Relaxed surfaces of Mn5TeCl9 (P-3m1)

Miller indices refer to the conventional cell with roughly a = 3.7 Å, c = 58.6 Å. A slab's termination, or an adsorbate's site, needn't be the most stable one. Unless it was free, the lattice is the bulk crystal's, which may come from another functional.

A (0001) slab (18 Cl, 10 Mn and 2 Te atoms, net moment 8.2 μB), relaxed in r2SCAN+rVV10 with the first 24 atoms held:
30
Lattice="3.6808 0 0 -1.8404 3.1876 0 0 0 69.9763" pbc="T T F"
Cl 1.84 1.063 12.93
Mn 0 0 14.312
Cl 0 2.125 15.695
Cl 1.84 1.063 18.709
Mn 0 0 20.091
Cl 0 2.125 21.474
Cl 1.84 1.063 24.49
Mn 0 0 25.872
Cl 0 2.125 27.254
Cl 1.84 1.063 30.27
Mn 0 0 31.653
Cl 0 2.125 33.035
Cl 1.84 1.063 36.051
Mn 0 0 37.434
Cl 0 2.125 38.816
Cl 1.84 1.063 41.832
Mn 0 0 43.214
Cl 0 2.125 44.597
Cl 1.84 1.063 47.611
Mn 0 0 48.993
Cl 0 2.125 50.376
Cl 1.84 1.063 53.4
Mn 0 0 54.783
Cl 0 2.125 56.166
Cl 1.84 1.063 7.136
Mn 0 0 8.521
Cl 0 2.125 9.904
Te 1.84 1.063 59.576
Mn 0 0 61.215
Te 0 2.125 62.856

A (0001) slab (18 Cl, 10 Mn and 2 Te atoms, net moment 8.2 μB), relaxed in r2SCAN+rVV10 with the first 24 atoms held:
30
Lattice="3.6808 0 0 -1.8404 3.1876 0 0 0 70.3637" pbc="T T F"
Cl 1.84 1.063 12.919
Mn 0 0 14.301
Cl 0 2.125 15.684
Cl 1.84 1.063 18.7
Mn 0 0 20.082
Cl 0 2.125 21.464
Cl 1.84 1.063 24.48
Mn 0 0 25.863
Cl 0 2.125 27.245
Cl 1.84 1.063 30.261
Mn 0 0 31.644
Cl 0 2.125 33.026
Cl 1.84 1.063 36.042
Mn 0 0 37.424
Cl 0 2.125 38.807
Cl 1.84 1.063 41.821
Mn 0 0 43.203
Cl 0 2.125 44.586
Cl 1.84 1.063 47.61
Mn 0 0 48.993
Cl 0 2.125 50.376
Te 1.84 1.063 53.788
Mn 0 0 55.417
Te 0 2.125 57.046
Cl 1.84 1.063 7.14
Mn 0 0 8.522
Cl 0 2.125 9.905
Cl 1.84 1.063 60.458
Mn 0 0 61.841
Cl 0 2.125 63.224
